Relaxed crystal structures

Sr4U2O9 (P21/c), relaxed in r2SCAN+U:
{"group": "P2_1/c", "cell": {"a": 8.581, "b": 6.204, "c": 19.952, "beta": 115.07}, "sites": [["Sr", "4e", 0.067, 0.0528, 0.8262], ["Sr", "4e", 0.1646, 0.5013, 0.1687], ["Sr", "4e", 0.2436, 0.5486, 0.0057], ["Sr", "4e", 0.4092, 0.0481, 0.1662], ["U", "2a", 0, 0, 0], ["U", "2b", 0.5, 0, 0], ["U", "4e", 0.335, 0.5044, 0.8376], ["O", "4e", 0.1017, 0.2115, 0.5557], ["O", "4e", 0.1489, 0.0549, 0.3762], ["O", "4e", 0.1484, 0.669, 0.5967], ["O", "4e", 0.1916, 0.1826, 0.2436], ["O", "4e", 0.2034, 0.7187, 0.2775], ["O", "4e", 0.2252, 0.5403, 0.4639], ["O", "4e", 0.4742, 0.1999, 0.9062], ["O", "4e", 0.4731, 0.0539, 0.7002], ["O", "4e", 0.499, 0.7122, 0.937]]}

Sr2CoUO6 (P21/c), relaxed in r2SCAN+U:
{"group": "P2_1/n", "cell": {"a": 5.792, "b": 5.84, "c": 8.182, "beta": 89.79}, "sites": [["Sr", "4e", 0.9918, 0.0367, 0.2486], ["Co", "2c", 0.5, 0, 0.5], ["U", "2b", 0.5, 0, 0], ["O", "4e", 0.0762, 0.4796, 0.252], ["O", "4e", 0.7098, 0.284, 0.042], ["O", "4e", 0.215, 0.2107, 0.962]]}

UTaO5 (Pbcm), relaxed in r2SCAN+U:
{"group": "Pbcm", "cell": {"a": 4.071, "b": 12.905, "c": 7.504}, "sites": [["U", "4d", -0.0097, 0.0212, 0.25], ["Ta", "4c", 0.0799, 0.25, 0], ["O", "4d", 0.4904, 0.0237, 0.25], ["O", "4c", 0.5227, 0.25, 0], ["O", "4d", 1.0144, 0.2072, 0.25], ["O", "8e", 1.0157, 0.0981, 0.9563]]}

USbO5 (C2/c), relaxed in r2SCAN+U:
{"group": "C2/c", "cell": {"a": 8.777, "b": 6.52, "c": 7.558, "beta": 115.4}, "sites": [["U", "4e", 0, 0.4682, 0.25], ["Sb", "4a", 0, 0, 0], ["O", "4e", 0, 0.085, 0.25], ["O", "8f", 0.0098, 0.2984, 0.9688], ["O", "8f", 0.2489, 0.0229, 0.6278]]}

MnUO4 (Imma), relaxed in r2SCAN+U:
{"group": "Imma", "cell": {"a": 6.649, "b": 7.008, "c": 6.726}, "sites": [["U", "4e", 0, 0.25, 0.0173], ["Mn", "4b", 0, 0, 0.5], ["O", "8h", 0, 0.9866, 0.1907], ["O", "8i", 0.2937, 0.25, 0.0184]]}

UTaO5 (C2/c), relaxed in r2SCAN+U:
{"group": "C2/c", "cell": {"a": 8.811, "b": 6.491, "c": 7.598, "beta": 115.5}, "sites": [["U", "4e", 0, 0.4631, 0.25], ["Ta", "4a", 0, 0, 0], ["O", "4e", 0, 0.0762, 0.25], ["O", "8f", 0.0106, 0.299, 0.9669], ["O", "8f", 0.2498, 0.0246, 0.6284]]}

Ba2MnUO6 (I4/m), relaxed in r2SCAN+U:
{"group": "I4/m", "cell": {"a": 5.981, "c": 8.533}, "sites": [["Ba", "4d", 0, 0.5, 0.25], ["Mn", "2a", 0, 0, 0], ["U", "2b", 0, 0, 0.5], ["O", "4e", 0, 0, 0.2551], ["O", "8h", 0.2241, 0.2861, 0]]}

CrUO4 (Pbcn), relaxed in r2SCAN+U:
{"group": "Pbcn", "cell": {"a": 4.874, "b": 11.837, "c": 5.095}, "sites": [["Cr", "4c", 0, 0.4367, 0.25], ["U", "4c", 0, 0.1672, 0.25], ["O", "8d", 0.2253, 0.4483, 0.9295], ["O", "8d", 0.2207, 0.3114, 0.4045]]}

BaSrCoUO6 (P-1), relaxed in r2SCAN+U:
{"group": "P-1", "cell": {"a": 5.884, "b": 5.877, "c": 8.297, "alpha": 89.8, "beta": 90.17, "gamma": 90.07}, "sites": [["Sr", "2i", 1.008, 0.0135, 0.2495], ["Ba", "2i", 0.5057, 0.5078, 0.2502], ["Co", "1f", 0.5, 0, 0.5], ["Co", "1c", 0, 0.5, 0], ["U", "1d", 0.5, 0, 0], ["U", "1g", 0, 0.5, 0.5], ["O", "2i", 0.0345, 0.4559, 0.2521], ["O", "2i", 0.4478, 1.0261, 0.2477], ["O", "2i", 0.7287, 0.2685, 0.008], ["O", "2i", 0.7809, 0.7746, 0.4624], ["O", "2i", 0.226, 0.2198, 0.9624], ["O", "2i", 0.2693, 0.728, 0.5016]]}

UVO5 (Pbcm), relaxed in r2SCAN+U:
{"group": "Pbcm", "cell": {"a": 4.14, "b": 12.382, "c": 7.207}, "sites": [["U", "4d", 0.9861, 0.026, 0.25], ["V", "4c", 0.1173, 0.25, 0], ["O", "4d", 0.487, 0.026, 0.25], ["O", "4c", 0.4995, 0.25, 0], ["O", "4d", 0.025, 0.2171, 0.25], ["O", "8e", 0.0176, 0.1037, 0.959]]}

BaSrCoUO6 (P42/n), relaxed in r2SCAN+U:
{"group": "P4_2/n", "origin": 2, "cell": {"a": 8.311, "c": 8.302}, "sites": [["Ba", "4e", 0.25, 0.75, 0.7616], ["Sr", "2a", 0.25, 0.25, 0.25], ["Sr", "2b", 0.25, 0.25, 0.75], ["Co", "4c", 0, 0, 0], ["U", "4d", 0, 0, 0.5], ["O", "8g", 0.9721, 0.5285, 0.2475], ["O", "8g", 0.7524, 0.9704, 0.5294], ["O", "8g", 0.7479, 0.0246, 0.9752]]}

BaSrCoUO6 (P21), relaxed in r2SCAN+U:
{"group": "P2_1", "cell": {"a": 5.883, "b": 5.871, "c": 8.307, "beta": 89.93}, "sites": [["Sr", "2a", 0.7468, 0.025, -0.002], ["Ba", "2a", 0.7543, 0.9878, 0.4994], ["Co", "2a", 0.2501, 0.0014, 0.2457], ["U", "2a", 0.2484, 0.001, 0.7562], ["O", "2a", 0.8153, 0.4868, 0.0003], ["O", "2a", 0.7048, 0.5042, 0.4949], ["O", "2a", 0.4744, 0.2712, 0.7903], ["O", "2a", 0.0235, 0.7304, 0.7295], ["O", "2a", 0.9784, 0.2262, 0.7317], ["O", "2a", 0.5182, 0.7742, 0.7871]]}
